Relaxed point defects in Ga2Al4O9 (P-3c1)

Each is one defect in a periodic cell, named by the atoms that it adds and removes. Nearby atoms may have rearranged, and its site needn't be the most stable one. Unless it was free, the lattice is the bulk crystal's, which may come from another functional.

One interstitial Ni atom (Al32Ga16NiO72, charge +4), loosely relaxed in r2SCAN:
121
Lattice="9.669 0 0 4.8345 8.3736 0 0 0 13.1524" pbc="T T T"
Al 9.675 2.786 0.204
Al 7.25 6.952 0.204
Al 12.07 6.97 0.204
O 3.091 0.141 1.075
O 7.901 0.119 1.067
O 0.991 1.447 1.067
O 5.629 1.483 1.127
O 7.982 2.591 1.077
O 3.308 2.733 1.13
O 5.552 4.117 1.129
O 10.314 4.285 1.085
O 3.417 5.602 1.077
O 8.229 5.65 1.085
O 5.597 6.768 1.066
O 10.452 6.772 1.085
Ga 7.37 4.207 1.895
Ga 11.993 4.265 1.895
Ga 9.63 8.238 1.893
Ga 4.83 8.36 1.892
Ni 4.831 2.778 2.182
Al 7.311 1.299 2.437
Al 2.312 1.372 2.434
Al 4.872 5.663 2.434
Al 9.665 5.57 2.453
O 4.049 1.487 3.239
O 6.339 2.745 3.238
O 4.108 4.099 3.241
O 8.913 1.312 3.274
O 1.666 2.886 3.281
O 8.748 4.164 3.295
O 6.506 5.466 3.281
O 11.342 5.48 3.294
O 13.73 7.045 3.272
O 8.904 7.066 3.294
O 6.355 8.353 3.273
O 11.154 8.357 3.279
Al 9.649 2.766 4.153
Al 7.245 6.987 4.153
Al 12.102 6.958 4.152
Al 4.831 2.781 4.503
Ga 4.83 8.362 4.696
Ga 11.986 4.172 4.754
Ga 7.292 4.258 4.757
Ga 9.716 8.28 4.755
O 10.423 1.559 5.479
O 8.159 2.721 5.451
O 10.287 4.055 5.501
O 12.885 5.691 5.451
O 8.04 5.789 5.501
O 5.812 6.92 5.479
O 10.667 6.867 5.501
O 12.759 8.233 5.478
O 7.951 8.3 5.451
O 5.572 1.506 5.553
O 3.356 2.774 5.553
O 5.562 4.058 5.554
Al 2.394 1.386 6.361
Al 7.254 1.366 6.361
Al 4.842 5.586 6.361
Al 9.664 5.571 6.384
Al 9.658 2.777 6.835
Al 7.249 6.973 6.835
Al 12.087 6.961 6.835
Al 4.83 2.779 6.994
O 1.724 0.106 7.636
O 6.566 0.095 7.646
O 8.699 1.426 7.636
O 1.638 2.618 7.647
O 6.286 5.626 7.647
O 4.068 6.808 7.635
O 3.852 1.419 7.676
O 6.497 2.612 7.676
O 4.142 4.306 7.676
O 8.972 4.291 7.651
O 11.119 5.611 7.651
O 8.903 6.811 7.651
Ga 7.257 4.191 8.474
Ga 12.064 4.176 8.475
Ga 9.673 8.345 8.477
Ga 4.83 8.361 8.461
Al 2.403 1.371 9.015
Al 7.263 1.382 9.014
Al 4.824 5.584 9.014
Al 9.665 5.571 9.032
O 5.598 1.298 9.831
O 3.164 2.856 9.83
O 5.729 4.184 9.831
O 0.765 1.313 9.861
O 8.018 2.849 9.858
O 10.55 4.176 9.867
O 8.014 5.501 9.867
O 12.845 5.506 9.86
O 5.591 7.032 9.861
O 10.43 7.035 9.869
O 8.131 8.357 9.86
O 12.966 8.366 9.861
Al 4.829 2.779 10.517
Al 9.664 2.782 10.676
Al 7.248 6.965 10.678
Al 12.081 6.966 10.678
Ga 7.267 4.178 11.203
Ga 12.067 4.188 11.203
Ga 9.659 8.343 11.205
Ga 4.83 8.363 11.183
O 4.016 1.54 12.014
O 6.312 2.695 12.015
O 4.161 4.104 12.014
O 8.953 1.548 12.064
O 11.167 2.749 12.109
O 8.979 4.05 12.078
O 6.47 5.679 12.107
O 11.324 5.736 12.079
O 8.692 6.923 12.079
O 13.506 6.965 12.065
O 6.537 8.199 12.064
O 11.357 8.282 12.11
Al 2.376 1.311 12.826
Al 7.329 1.388 12.826
Al 4.786 5.639 12.825
Al 9.665 5.569 12.881
Al 4.831 2.78 13.025

One interstitial Ni atom (Al32Ga16NiO72), loosely relaxed in r2SCAN:
121
Lattice="9.669 0 0 4.8345 8.3736 0 0 0 13.1524" pbc="T T T"
Al 4.855 2.818 0.239
Al 12.083 6.966 0.225
Al 9.638 2.877 0.271
Al 7.3 6.976 0.252
O 3.106 0.143 1.119
O 7.886 0.111 1.1
O 5.791 1.461 1.087
O 3.21 2.651 1.076
O 8.001 2.652 1.129
O 5.525 4.304 1.085
O 10.364 4.338 1.101
O 3.387 5.632 1.091
O 8.231 5.636 1.098
O 5.629 6.777 1.097
O 10.439 6.832 1.087
O 0.96 1.591 1.239
Ga 4.842 0.012 1.916
Ga 2.428 4.195 1.916
Ga 7.248 4.206 1.927
Ga 14.479 8.353 1.969
Al 4.837 5.575 2.44
Al 2.417 1.406 2.469
Al 7.245 1.41 2.457
Al 9.676 5.593 2.452
O 6.359 0.01 3.303
O 4.067 1.334 3.304
O 8.89 1.316 3.318
O 1.671 2.883 3.327
O 6.48 2.867 3.307
O 3.953 4.192 3.295
O 8.788 4.194 3.301
O 6.486 5.51 3.301
O 11.323 5.521 3.296
O 4.07 7.044 3.297
O 8.905 7.053 3.295
O 6.357 8.373 3.305
Al 4.832 2.796 4.142
Al 9.669 2.795 4.136
Al 7.254 6.977 4.135
Al 12.081 6.979 4.136
Ga 4.832 0 4.675
Ga 9.668 0 4.692
Ga 7.25 4.182 4.677
Ga 12.083 4.186 4.679
O 5.595 1.556 5.501
O 10.435 1.556 5.504
O 3.385 2.746 5.505
O 8.215 2.744 5.5
O 5.517 4.065 5.5
O 10.35 4.07 5.505
O 8.017 5.74 5.496
O 12.849 5.74 5.497
O 5.798 6.926 5.501
O 10.631 6.927 5.499
O 7.937 8.253 5.495
O 12.768 8.25 5.503
Al 2.424 1.394 6.334
Al 7.241 1.393 6.328
Al 4.832 5.57 6.326
Al 9.666 5.578 6.339
Al 4.831 2.783 6.813
Al 9.668 2.797 6.806
Al 7.258 6.958 6.802
Al 12.071 6.967 6.808
O 1.747 0.103 7.631
O 6.554 0.11 7.639
O 8.688 1.443 7.632
O 1.65 2.618 7.646
O 4.141 4.291 7.648
O 6.284 5.609 7.636
O 11.114 5.616 7.649
O 4.065 6.802 7.634
O 8.899 6.803 7.648
O 3.866 1.433 7.652
O 6.481 2.622 7.651
O 8.978 4.295 7.651
Ga 0.008 0.004 8.345
Ga 7.25 4.176 8.484
Ga 12.074 4.168 8.482
Ga 9.662 8.359 8.476
Al 2.418 1.384 9.017
Al 7.232 1.395 9.004
Al 4.826 5.54 8.99
Al 9.662 5.558 9.014
O 10.405 1.305 9.805
O 3.167 5.485 9.834
O 5.635 7.001 9.8
O 10.417 7.028 9.847
O 12.915 8.313 9.794
O 8.148 8.359 9.848
O 5.6 1.315 9.862
O 3.181 2.842 9.867
O 8.013 2.85 9.855
O 5.72 4.173 9.856
O 10.547 4.162 9.859
O 8.015 5.497 9.858
Al 4.841 2.786 10.712
Al 9.664 2.765 10.725
Al 12.027 6.918 10.712
Al 7.287 6.96 10.726
Ga 14.396 8.192 10.951
Ga 2.421 4.182 11.25
Ga 9.674 8.363 11.247
Ga 7.266 4.18 11.258
O 13.449 6.784 12.022
O 4.119 1.567 12.071
O 8.775 1.725 12.099
O 6.277 2.766 12.082
O 11.13 2.757 12.085
O 4.152 4.061 12.072
O 8.991 4.119 12.088
O 6.494 5.74 12.07
O 11.289 5.72 12.071
O 8.769 6.897 12.069
O 6.826 8.21 12.095
O 11.405 8.256 12.067
Ni 0.379 0.492 12.837
Al 2.519 1.44 12.911
Al 7.21 1.411 12.936
Al 4.838 5.574 12.909
Al 9.684 5.593 12.931

One interstitial Ni atom (Al32Ga16NiO72, charge -2), loosely relaxed in r2SCAN:
121
Lattice="9.669 0 0 4.8345 8.3736 0 0 0 13.1524" pbc="T T T"
Al 4.832 2.796 0.201
Al 9.679 2.788 0.219
Al 7.273 6.985 0.221
Al 12.109 6.974 0.196
O 3.112 0.136 1.016
O 7.989 0.119 0.981
O 0.966 1.438 1.049
O 5.837 1.472 1.007
O 8.029 2.635 1.05
O 3.155 2.68 0.968
O 5.517 4.297 1.049
O 3.393 5.633 1.047
O 8.212 5.595 1.013
O 10.46 6.773 1.02
O 10.365 4.291 1.054
O 5.614 6.811 1.054
Ga 9.82 8.366 1.789
Ga 2.441 4.186 1.903
Ga 7.24 4.189 1.896
Ga 4.831 8.364 1.893
Al 2.397 1.415 2.395
Al 7.289 1.426 2.427
Al 9.678 5.497 2.422
Al 4.815 5.593 2.43
O 6.55 -0.001 3.145
O 3.966 1.72 3.177
O 8.932 1.335 3.261
O 6.501 2.879 3.266
O 11.291 2.883 3.253
O 8.773 4.103 3.251
O 3.943 4.25 3.29
O 6.432 5.468 3.274
O 11.334 5.501 3.251
O 13.734 7.045 3.267
O 6.324 8.352 3.25
O 8.774 6.634 3.369
Ni 4.091 0.013 3.734
Al 9.682 2.777 4.122
Al 12.027 7.023 4.094
Al 4.86 2.838 4.159
Al 7.179 6.894 4.154
Ga 14.493 8.364 4.64
Ga 7.264 4.161 4.655
Ga 12.098 4.213 4.65
O 10.423 1.56 5.483
O 5.721 1.735 5.515
O 8.247 2.749 5.493
O 3.377 2.783 5.525
O 5.528 4.117 5.504
O 10.359 4.059 5.479
O 12.892 5.726 5.51
O 10.731 6.777 5.503
O 5.751 6.907 5.495
O 7.732 8.262 5.548
O 12.783 8.264 5.486
O 7.96 5.691 5.56
Ga 4.889 0.017 5.853
Al 4.832 5.58 6.346
Al 7.329 1.415 6.368
Al 2.375 1.455 6.373
Al 9.646 5.526 6.353
Al 4.848 2.849 6.836
Al 9.676 2.797 6.79
Al 12.142 6.937 6.809
Al 7.198 6.953 6.844
O 1.72 0.122 7.692
O 6.836 0.102 7.72
O 8.768 1.48 7.657
O 3.757 1.666 7.733
O 6.507 2.64 7.689
O 1.596 2.663 7.659
O 8.995 4.241 7.661
O 4.147 4.334 7.674
O 6.261 5.609 7.679
O 11.123 5.618 7.676
O 8.774 6.614 7.728
O 4.105 6.814 7.664
Ga 4.844 0.002 8.234
Ga 9.664 0.014 8.486
Ga 2.414 4.178 8.481
Ga 7.275 4.192 8.486
Al 2.425 1.403 9.031
Al 7.266 1.392 9.026
Al 4.841 5.585 9.017
Al 9.668 5.582 9.022
O 5.604 1.331 9.828
O 10.449 7.05 9.83
O 8.142 8.367 9.838
O 8.176 0.013 9.897
O 0.779 1.333 9.874
O 3.165 2.885 9.895
O 8.029 2.853 9.874
O 5.724 4.188 9.863
O 10.554 4.193 9.873
O 3.191 5.521 9.857
O 8.019 5.483 9.896
O 5.609 7.043 9.866
Al 4.845 2.787 10.685
Al 9.678 2.793 10.704
Al 7.263 6.982 10.695
Al 12.088 6.979 10.683
Ga 4.843 -0.001 11.138
Ga 2.431 4.184 11.242
Ga 7.261 4.19 11.243
Ga 4.844 8.372 11.243
O 4.084 1.555 12.028
O 6.3 2.748 12.043
O 4.17 4.083 12.048
O 11.33 5.738 12.045
O 8.718 6.937 12.041
O 6.572 8.26 12.05
O 11.402 8.256 12.036
O 8.916 1.564 12.056
O 11.119 2.743 12.052
O 8.995 4.068 12.061
O 6.492 5.749 12.061
O 13.551 6.918 12.051
Al 2.435 1.399 12.883
Al 7.266 1.394 12.884
Al 4.851 5.582 12.904
Al 9.672 5.582 12.888

One interstitial Ni atom (Al32Ga16NiO72, charge -1, atomic moments summing to 0.9 μB), loosely relaxed in r2SCAN:
121
Lattice="9.669 0 0 4.8345 8.3736 0 0 0 13.1524" pbc="T T T"
Ni 4.528 0.618 0.165
Al 9.64 2.808 0.219
Al 4.818 2.923 0.227
Al 7.233 6.967 0.224
Al 12.109 6.98 0.233
O 2.839 0.113 1.107
O 7.929 0.13 1.104
O 0.899 1.491 1.069
O 5.938 1.698 1.092
O 3.161 2.665 1.095
O 8.066 2.676 1.09
O 10.342 4.244 1.089
O 5.528 4.365 1.09
O 3.398 5.637 1.093
O 8.218 5.636 1.109
O 10.557 6.604 1.13
O 5.579 6.831 1.084
Ga 9.675 0.024 1.895
Ga 7.249 4.191 1.904
Ga 12.075 4.205 1.904
Ga 9.781 8.19 2.068
Al 2.437 1.388 2.441
Al 7.262 1.431 2.43
Al 9.683 5.512 2.442
Al 4.834 5.598 2.443
O 1.517 0.009 3.32
O 6.402 0.009 3.339
O 4.069 1.311 3.345
O 8.899 1.329 3.303
O 1.659 2.849 3.308
O 6.502 2.882 3.325
O 3.958 4.193 3.298
O 8.785 4.174 3.316
O 6.488 5.521 3.298
O 11.329 5.487 3.33
O 8.928 6.992 3.344
O 13.738 7.05 3.303
Al 4.837 2.796 4.134
Al 9.677 2.782 4.141
Al 7.245 6.978 4.141
Al 12.104 6.964 4.156
Ga 0.002 0.003 4.671
Ga 4.829 0.022 4.742
Ga 2.422 4.176 4.674
Ga 7.255 4.187 4.68
O 5.61 1.57 5.519
O 10.432 1.559 5.509
O 3.386 2.748 5.513
O 8.222 2.746 5.51
O 5.52 4.076 5.505
O 10.356 4.071 5.508
O 8.015 5.744 5.512
O 12.852 5.744 5.507
O 5.802 6.933 5.505
O 10.639 6.938 5.514
O 7.93 8.256 5.516
O 12.779 8.259 5.515
Al 2.411 1.404 6.348
Al 7.261 1.401 6.35
Al 4.835 5.586 6.34
Al 9.67 5.581 6.343
Al 4.835 2.803 6.817
Al 9.668 2.796 6.816
Al 7.249 6.978 6.821
Al 12.09 6.983 6.823
O 1.73 0.122 7.65
O 3.865 1.45 7.648
O 1.646 2.634 7.647
O 4.147 4.315 7.643
O 8.983 4.308 7.65
O 6.283 5.632 7.647
O 11.119 5.634 7.65
O 4.071 6.822 7.647
O 6.566 0.121 7.652
O 8.703 1.448 7.654
O 6.487 2.637 7.651
O 8.907 6.821 7.65
Ga 0.004 0.006 8.481
Ga 4.829 0.012 8.483
Ga 7.247 4.192 8.48
Ga 12.082 4.195 8.475
Al 2.415 1.404 9.025
Al 7.252 1.403 9.019
Al 4.832 5.591 9.012
Al 9.663 5.586 9.018
O 8.155 0.002 9.833
O 5.597 1.33 9.84
O 3.169 2.909 9.809
O 5.708 4.193 9.843
O 7.997 5.51 9.832
O 12.852 5.528 9.845
O 5.6 7.053 9.842
O 8.136 8.364 9.836
O 10.431 1.344 9.855
O 8.012 2.87 9.852
O 10.543 4.199 9.854
O 10.449 7.047 9.852
Al 4.82 2.798 10.687
Al 9.655 2.81 10.706
Al 7.244 6.981 10.707
Al 12.114 6.979 10.713
Ga 9.649 0.013 11.242
Ga 2.424 4.194 11.246
Ga 7.239 4.214 11.247
Ga 9.705 8.305 11.243
O 3.86 1.794 11.939
O 6.26 2.773 12.03
O 8.631 6.769 12.034
O 11.581 8.239 12.037
O 6.543 8.265 12.031
O 8.89 1.577 12.057
O 11.067 2.786 12.053
O 8.961 4.073 12.068
O 4.148 4.165 12.074
O 6.447 5.746 12.069
O 11.325 5.742 12.052
O 13.575 6.924 12.068
Al 2.305 1.434 12.895
Al 7.242 1.431 12.907
Al 4.834 5.626 12.927
Al 9.68 5.56 12.928

One interstitial Ni atom (Al32Ga16NiO72, charge +1, atomic moments summing to 1 μB), loosely relaxed in r2SCAN:
121
Lattice="9.669 0 0 4.8345 8.3736 0 0 0 13.1524" pbc="T T T"
Al 4.854 2.802 0.236
Al 12.065 6.944 0.206
Al 7.293 6.979 0.232
Al 9.675 2.849 0.262
O 3.102 0.131 1.088
O 7.955 0.089 1.052
O 5.814 1.446 1.081
O 8.024 2.625 1.09
O 3.22 2.655 1.087
O 5.536 4.318 1.069
O 10.365 4.334 1.088
O 3.396 5.637 1.073
O 8.225 5.634 1.075
O 5.612 6.841 1.056
O 10.431 6.829 1.068
O 1.007 1.561 1.184
Ga 4.843 0.004 1.908
Ga 2.425 4.201 1.915
Ga 7.262 4.201 1.91
Ga 0.018 0.024 2.192
Al 4.832 5.567 2.44
Al 9.679 5.594 2.445
Al 2.449 1.43 2.468
Al 7.237 1.426 2.453
O 1.558 0.029 3.341
O 6.385 0.006 3.278
O 4.089 1.334 3.293
O 8.881 1.34 3.337
O 1.667 2.883 3.318
O 6.486 2.883 3.288
O 3.954 4.191 3.289
O 8.787 4.197 3.286
O 6.488 5.535 3.274
O 11.33 5.525 3.284
O 4.086 7.037 3.325
O 8.912 7.059 3.285
Al 4.84 2.802 4.142
Al 7.271 6.976 4.145
Al 12.081 6.98 4.141
Al 9.676 2.817 4.151
Ga 4.839 0.007 4.673
Ga 2.422 4.19 4.677
Ga 7.255 4.19 4.672
Ga 0.006 0.002 4.796
O 5.605 1.562 5.492
O 10.443 1.568 5.516
O 3.39 2.746 5.501
O 8.22 2.753 5.5
O 5.524 4.07 5.491
O 10.356 4.078 5.502
O 8.022 5.745 5.49
O 12.85 5.744 5.496
O 5.808 6.922 5.512
O 10.635 6.934 5.492
O 7.946 8.256 5.501
O 12.766 8.259 5.511
Al 2.436 1.399 6.34
Al 7.243 1.406 6.334
Al 4.833 5.565 6.331
Al 9.67 5.585 6.336
Al 4.835 2.785 6.812
Al 9.672 2.806 6.815
Al 7.261 6.963 6.812
Al 12.07 6.971 6.811
O 1.741 0.109 7.635
O 6.556 0.115 7.643
O 8.696 1.448 7.634
O 4.148 4.292 7.646
O 6.286 5.614 7.644
O 11.114 5.622 7.648
O 4.064 6.803 7.631
O 3.87 1.438 7.655
O 1.652 2.624 7.655
O 6.483 2.626 7.654
O 8.981 4.3 7.655
O 8.9 6.808 7.651
Ga 4.834 8.371 8.35
Ga 2.413 4.178 8.474
Ga 7.251 4.179 8.477
Ga 9.664 8.363 8.474
Al 2.42 1.39 9.012
Al 7.233 1.396 9.002
Al 4.828 5.55 8.993
Al 9.664 5.567 9.008
O 10.412 1.316 9.828
O 3.168 5.485 9.828
O 5.628 7.02 9.807
O 12.935 8.333 9.8
O 5.595 1.316 9.863
O 3.176 2.844 9.869
O 8.015 2.842 9.866
O 5.72 4.177 9.861
O 10.55 4.174 9.861
O 8.019 5.494 9.86
O 10.414 7.036 9.853
O 8.131 8.367 9.862
Al 4.832 2.784 10.704
Al 9.67 2.792 10.708
Al 12.047 6.932 10.681
Al 7.275 6.957 10.695
Ga 14.453 8.292 10.948
Ga 4.838 0 11.238
Ga 2.414 4.172 11.237
Ga 7.252 4.184 11.238
O 13.48 6.799 11.974
O 4.094 1.554 12.082
O 8.883 1.578 12.068
O 11.115 2.737 12.087
O 6.288 2.753 12.075
O 4.146 4.048 12.066
O 8.976 4.074 12.082
O 11.287 5.719 12.059
O 6.485 5.76 12.059
O 8.705 6.934 12.068
O 6.604 8.298 12.074
O 11.409 8.25 12.061
Al 2.47 1.441 12.936
Al 7.22 1.404 12.911
Al 4.831 5.548 12.887
Al 9.662 5.586 12.912
Ni 0.064 0.098 13.12

One interstitial Ni atom (Al32Ga16NiO72, charge +3, atomic moments summing to 1 μB), loosely relaxed in r2SCAN:
121
Lattice="9.669 0 0 4.8345 8.3736 0 0 0 13.1524" pbc="T T T"
Al 9.686 2.803 0.215
Al 7.263 6.985 0.208
Al 12.094 6.983 0.21
O 5.575 4.242 1.046
O 7.926 0.135 1.067
O 3.11 0.157 1.08
O 1.01 1.472 1.08
O 5.695 1.477 1.092
O 7.999 2.62 1.075
O 3.315 2.73 1.133
O 10.333 4.305 1.087
O 3.416 5.622 1.08
O 8.243 5.671 1.076
O 5.613 6.813 1.072
O 10.466 6.798 1.084
Ga 0.011 0.01 1.895
Ga 7.346 4.235 1.871
Ga 12.018 4.267 1.908
Ga 9.651 8.277 1.904
Ni 4.844 2.788 2.18
Al 7.309 1.331 2.427
Al 4.868 5.666 2.431
Al 2.348 1.375 2.467
Al 9.67 5.584 2.45
O 6.353 2.778 3.235
O 6.34 0.004 3.277
O 8.915 1.332 3.275
O 4.035 1.402 3.314
O 1.671 2.893 3.29
O 4.07 4.141 3.263
O 8.75 4.176 3.285
O 6.504 5.485 3.28
O 11.34 5.501 3.296
O 8.906 7.062 3.291
O 13.732 7.062 3.277
O 6.354 8.361 3.285
Al 9.656 2.787 4.148
Al 12.097 6.982 4.15
Al 7.25 6.991 4.153
Al 4.813 2.781 4.478
Ga 9.668 0.001 4.69
Ga 12.016 4.193 4.737
Ga 7.281 4.259 4.73
Ga 9.688 8.33 4.719
O 10.427 1.572 5.484
O 8.17 2.742 5.458
O 5.555 4.071 5.545
O 10.306 4.074 5.497
O 12.876 5.722 5.47
O 8.036 5.787 5.501
O 5.809 6.931 5.483
O 10.654 6.909 5.496
O 7.941 8.291 5.482
O 12.765 8.256 5.482
O 5.58 1.53 5.558
O 3.356 2.786 5.564
Al 2.397 1.398 6.365
Al 7.258 1.387 6.36
Al 4.843 5.6 6.359
Al 9.669 5.592 6.369
Al 9.664 2.796 6.828
Al 7.255 6.991 6.829
Al 12.09 6.981 6.826
Al 4.837 2.795 6.97
O 1.727 0.122 7.646
O 8.706 1.445 7.639
O 8.982 4.308 7.648
O 6.293 5.641 7.647
O 11.124 5.631 7.648
O 4.071 6.826 7.64
O 6.574 0.115 7.651
O 3.86 1.439 7.679
O 1.642 2.635 7.65
O 6.501 2.632 7.677
O 4.15 4.321 7.676
O 8.907 6.825 7.652
Ga 9.67 0.006 8.469
Ga 7.267 4.208 8.475
Ga 12.072 4.195 8.474
Ga 9.68 8.363 8.475
Al 2.411 1.389 9.018
Al 7.271 1.402 9.016
Al 4.833 5.605 9.014
Al 9.675 5.59 9.025
O 5.606 1.321 9.833
O 3.174 2.872 9.832
O 5.739 4.204 9.83
O 3.308 0.003 9.863
O 8.144 0.012 9.864
O 0.774 1.333 9.866
O 8.032 2.869 9.86
O 10.56 4.196 9.867
O 8.028 5.521 9.864
O 12.853 5.525 9.857
O 5.604 7.054 9.859
O 10.443 7.053 9.865
Al 4.839 2.802 10.538
Al 9.677 2.8 10.688
Al 7.259 6.983 10.687
Al 12.094 6.986 10.689
Ga 0.01 0.003 11.201
Ga 7.281 4.205 11.208
Ga 12.082 4.208 11.209
Ga 9.676 8.366 11.21
O 4.042 1.565 12.023
O 6.328 2.719 12.005
O 4.174 4.117 12.005
O 8.955 1.565 12.072
O 11.174 2.766 12.108
O 8.995 4.073 12.08
O 6.496 5.73 12.08
O 11.336 5.753 12.078
O 8.712 6.949 12.078
O 13.535 6.963 12.072
O 6.559 8.239 12.068
O 11.388 8.288 12.092
Al 7.32 1.403 12.849
Al 2.403 1.347 12.855
Al 4.832 5.628 12.864
Al 9.681 5.594 12.889
Al 4.863 2.816 13.049

One interstitial Na atom (Al32Ga16NaO72, charge +1), loosely relaxed in r2SCAN:
121
Lattice="9.669 0 0 4.8345 8.3736 0 0 0 13.1524" pbc="T T T"
Al 9.652 2.778 0.221
Al 7.25 6.978 0.221
Al 12.09 6.958 0.222
O 5.766 1.404 0.984
O 3.171 2.657 0.985
O 5.554 4.278 0.986
O 3.103 0.125 1.082
O 7.927 0.103 1.079
O 0.963 1.437 1.078
O 7.993 2.612 1.085
O 10.326 4.286 1.071
O 3.394 5.604 1.085
O 8.222 5.642 1.071
O 5.599 6.803 1.077
O 10.447 6.787 1.071
Ga 7.283 4.209 1.881
Ga 12.037 4.191 1.882
Ga 9.673 8.317 1.883
Ga 4.83 8.363 1.891
Na 4.831 2.783 2.18
Al 9.665 5.571 2.437
Al 2.376 1.348 2.455
Al 7.297 1.371 2.456
Al 4.819 5.62 2.454
O 6.344 0.001 3.271
O 8.925 1.317 3.287
O 1.667 2.858 3.27
O 8.777 4.173 3.279
O 6.48 5.48 3.271
O 11.32 5.502 3.279
O 8.898 7.039 3.28
O 13.72 7.058 3.286
O 6.349 8.339 3.286
O 4.027 1.322 3.363
O 6.495 2.813 3.367
O 3.969 4.207 3.367
Al 9.677 2.784 4.138
Al 7.244 6.956 4.137
Al 12.075 6.976 4.138
Al 4.83 2.779 4.409
Ga 7.267 4.173 4.68
Ga 12.074 4.193 4.68
Ga 9.653 8.348 4.68
Ga 4.83 8.362 4.681
O 10.438 1.548 5.487
O 8.217 2.727 5.503
O 10.346 4.062 5.486
O 8.016 5.735 5.485
O 12.852 5.739 5.504
O 5.795 6.911 5.486
O 10.631 6.917 5.485
O 7.926 8.247 5.502
O 12.761 8.252 5.486
O 5.58 1.525 5.562
O 3.369 2.76 5.562
O 5.542 4.055 5.562
Al 9.665 5.572 6.337
Al 2.403 1.38 6.354
Al 7.256 1.378 6.355
Al 4.832 5.582 6.355
Al 9.663 2.778 6.812
Al 7.247 6.969 6.812
Al 12.083 6.966 6.812
Al 4.83 2.78 6.933
O 1.722 0.103 7.65
O 8.704 1.427 7.65
O 8.982 4.293 7.643
O 11.113 5.619 7.643
O 4.064 6.811 7.65
O 8.899 6.802 7.643
O 6.57 0.096 7.652
O 3.855 1.423 7.677
O 1.636 2.615 7.651
O 6.494 2.615 7.677
O 4.141 4.303 7.677
O 6.284 5.629 7.652
Ga 7.259 4.19 8.468
Ga 12.064 4.178 8.469
Ga 9.67 8.346 8.468
Ga 4.83 8.362 8.48
Al 2.403 1.372 9.016
Al 7.263 1.383 9.016
Al 4.824 5.586 9.016
Al 9.664 5.572 9.011
O 5.597 1.301 9.827
O 3.165 2.855 9.828
O 5.727 4.184 9.827
O 0.759 1.31 9.864
O 8.022 2.854 9.854
O 10.547 4.179 9.857
O 8.016 5.503 9.856
O 12.839 5.509 9.854
O 5.592 7.04 9.864
O 10.43 7.033 9.857
O 8.131 8.352 9.854
O 12.972 8.364 9.864
Al 4.83 2.78 10.574
Al 9.664 2.78 10.7
Al 7.247 6.967 10.701
Al 12.083 6.968 10.701
Ga 7.257 4.183 11.22
Ga 12.069 4.181 11.22
Ga 9.666 8.35 11.22
Ga 4.829 8.362 11.239
O 4.035 1.547 11.995
O 6.295 2.708 11.994
O 4.157 4.084 11.994
O 8.899 1.543 12.077
O 11.107 2.739 12.056
O 8.969 4.06 12.073
O 6.489 5.738 12.055
O 11.32 5.726 12.074
O 8.703 6.929 12.073
O 13.536 6.92 12.078
O 6.558 8.249 12.077
O 11.395 8.237 12.057
Al 2.397 1.392 12.893
Al 7.249 1.368 12.894
Al 4.844 5.579 12.895
Al 9.664 5.571 12.899
Al 4.83 2.78 13.111
